Relaxed structures from a DFT study of Ar on Rh's site in Rh (Fm-3m)

They can include metastable forms and reference structures, such as a clean host or a free molecule. Learned potentials proposed many of the starting structures, and made any amorphous part.

A periodic cell (ArRh215), relaxed in r2SCAN:
216
Lattice="0 11.4064 11.4064 11.4064 0 11.4064 11.4064 11.4064 0" pbc="T T T"
Ar 0 0 0
Rh 1.96 1.96 0
Rh 3.816 3.816 0
Rh 5.703 5.703 0
Rh 7.591 7.591 0
Rh 9.446 9.446 0
Rh 3.813 1.908 1.908
Rh 1.908 3.813 1.908
Rh 5.707 3.804 1.903
Rh 3.804 5.707 1.903
Rh 7.603 5.699 1.903
Rh 5.699 7.603 1.903
Rh 9.498 7.594 1.908
Rh 7.594 9.498 1.908
Rh 1.96 0 1.96
Rh 0 1.96 1.96
Rh 11.406 9.446 1.96
Rh 9.446 11.406 1.96
Rh 3.816 0 3.816
Rh 1.908 1.908 3.813
Rh 5.707 1.903 3.804
Rh 0 3.816 3.816
Rh 3.805 3.805 3.805
Rh 7.604 3.802 3.802
Rh 1.903 5.707 3.804
Rh 5.703 5.703 3.804
Rh 9.503 5.699 3.804
Rh 3.802 7.604 3.802
Rh 7.601 7.601 3.805
Rh 11.406 7.591 3.816
Rh 5.699 9.503 3.804
Rh 9.498 9.498 3.813
Rh 7.591 11.406 3.816
Rh 11.406 11.406 3.781
Rh 5.703 0 5.703
Rh 3.804 1.903 5.707
Rh 7.603 1.903 5.699
Rh 1.903 3.804 5.707
Rh 5.703 3.804 5.703
Rh 9.503 3.804 5.699
Rh 0 5.703 5.703
Rh 3.804 5.703 5.703
Rh 7.603 5.703 5.703
Rh 11.406 5.703 5.703
Rh 1.903 7.603 5.699
Rh 5.703 7.603 5.703
Rh 9.503 7.603 5.707
Rh 13.31 7.603 5.707
Rh 3.804 9.503 5.699
Rh 7.603 9.503 5.707
Rh 11.406 9.505 5.706
Rh 15.21 9.503 5.707
Rh 5.703 11.406 5.703
Rh 9.505 11.406 5.706
Rh 13.307 11.406 5.706
Rh 7.603 13.31 5.707
Rh 11.406 13.307 5.706
Rh 9.503 15.21 5.707
Rh 7.591 0 7.591
Rh 5.699 1.903 7.603
Rh 9.498 1.908 7.594
Rh 3.802 3.802 7.604
Rh 7.601 3.805 7.601
Rh 11.406 3.816 7.591
Rh 1.903 5.699 7.603
Rh 5.703 5.703 7.603
Rh 9.503 5.707 7.603
Rh 13.31 5.707 7.603
Rh 0 7.591 7.591
Rh 3.805 7.601 7.601
Rh 7.604 7.604 7.604
Rh 11.406 7.606 7.606
Rh 15.208 7.604 7.604
Rh 1.908 9.498 7.594
Rh 5.707 9.503 7.603
Rh 9.506 9.506 7.605
Rh 13.307 9.506 7.605
Rh 17.106 9.503 7.603
Rh 3.816 11.406 7.591
Rh 7.606 11.406 7.606
Rh 11.406 11.406 7.605
Rh 15.207 11.406 7.606
Rh 5.707 13.31 7.603
Rh 9.506 13.307 7.605
Rh 13.307 13.307 7.605
Rh 7.604 15.208 7.604
Rh 11.406 15.207 7.606
Rh 9.503 17.106 7.603
Rh 9.446 0 9.446
Rh 11.406 1.96 9.446
Rh 0 9.446 9.446
Rh 1.96 11.406 9.446
Rh 7.594 1.908 9.498
Rh 5.699 3.804 9.503
Rh 9.498 3.813 9.498
Rh 3.804 5.699 9.503
Rh 7.603 5.707 9.503
Rh 11.406 5.706 9.505
Rh 15.21 5.707 9.503
Rh 1.908 7.594 9.498
Rh 5.707 7.603 9.503
Rh 9.506 7.605 9.506
Rh 13.307 7.605 9.506
Rh 17.106 7.603 9.503
Rh 3.813 9.498 9.498
Rh 7.605 9.506 9.506
Rh 11.406 9.506 9.506
Rh 15.208 9.506 9.506
Rh 5.706 11.406 9.505
Rh 9.506 11.406 9.506
Rh 13.307 11.406 9.506
Rh 17.107 11.406 9.505
Rh 7.605 13.307 9.506
Rh 11.406 13.307 9.506
Rh 15.208 13.307 9.506
Rh 5.707 15.21 9.503
Rh 9.506 15.208 9.506
Rh 13.307 15.208 9.506
Rh 7.603 17.106 9.503
Rh 11.406 17.107 9.505
Rh 9.446 1.96 11.406
Rh 7.591 3.816 11.406
Rh 11.406 3.781 11.406
Rh 5.703 5.703 11.406
Rh 9.505 5.706 11.406
Rh 13.307 5.706 11.406
Rh 3.816 7.591 11.406
Rh 7.606 7.606 11.406
Rh 11.406 7.605 11.406
Rh 15.207 7.606 11.406
Rh 1.96 9.446 11.406
Rh 5.706 9.505 11.406
Rh 9.506 9.506 11.406
Rh 13.307 9.506 11.406
Rh 17.107 9.505 11.406
Rh 3.781 11.406 11.406
Rh 7.605 11.406 11.406
Rh 11.406 11.406 11.406
Rh 15.207 11.406 11.406
Rh 19.032 11.406 11.406
Rh 5.706 13.307 11.406
Rh 9.506 13.307 11.406
Rh 13.307 13.307 11.406
Rh 17.107 13.307 11.406
Rh 7.606 15.207 11.406
Rh 11.406 15.207 11.406
Rh 15.207 15.207 11.406
Rh 9.505 17.107 11.406
Rh 13.307 17.107 11.406
Rh 11.406 19.032 11.406
Rh 7.603 5.707 13.31
Rh 11.406 5.706 13.307
Rh 5.707 7.603 13.31
Rh 9.506 7.605 13.307
Rh 13.307 7.605 13.307
Rh 7.605 9.506 13.307
Rh 11.406 9.506 13.307
Rh 15.208 9.506 13.307
Rh 5.706 11.406 13.307
Rh 9.506 11.406 13.307
Rh 13.307 11.406 13.307
Rh 17.107 11.406 13.307
Rh 7.605 13.307 13.307
Rh 11.406 13.307 13.307
Rh 15.208 13.307 13.307
Rh 19 13.314 13.314
Rh 9.506 15.208 13.307
Rh 13.307 15.208 13.307
Rh 17.106 15.21 13.31
Rh 20.905 15.219 13.314
Rh 11.406 17.107 13.307
Rh 15.21 17.106 13.31
Rh 13.314 19 13.314
Rh 15.219 20.905 13.314
Rh 9.503 5.707 15.21
Rh 7.604 7.604 15.208
Rh 11.406 7.606 15.207
Rh 5.707 9.503 15.21
Rh 9.506 9.506 15.208
Rh 13.307 9.506 15.208
Rh 7.606 11.406 15.207
Rh 11.406 11.406 15.207
Rh 15.207 11.406 15.207
Rh 9.506 13.307 15.208
Rh 13.307 13.307 15.208
Rh 17.106 13.31 15.21
Rh 20.905 13.314 15.219
Rh 11.406 15.207 15.207
Rh 15.208 15.208 15.208
Rh 19.008 15.212 15.212
Rh 13.31 17.106 15.21
Rh 17.11 17.11 15.21
Rh 15.212 19.008 15.212
Rh 13.314 20.905 15.219
Rh 9.503 7.603 17.106
Rh 7.603 9.503 17.106
Rh 11.406 9.505 17.107
Rh 9.505 11.406 17.107
Rh 13.307 11.406 17.107
Rh 11.406 13.307 17.107
Rh 15.21 13.31 17.106
Rh 13.31 15.21 17.106
Rh 17.11 15.21 17.11
Rh 15.21 17.11 17.11
Rh 19.009 17.11 17.11
Rh 17.11 19.009 17.11
Rh 11.406 11.406 19.032
Rh 13.314 13.314 19
Rh 15.212 15.212 19.008
Rh 17.11 17.11 19.009
Rh 19.008 19.008 19.008
Rh 20.905 20.905 19
Rh 15.219 13.314 20.905
Rh 13.314 15.219 20.905
Rh 20.905 19 20.905
Rh 19 20.905 20.905
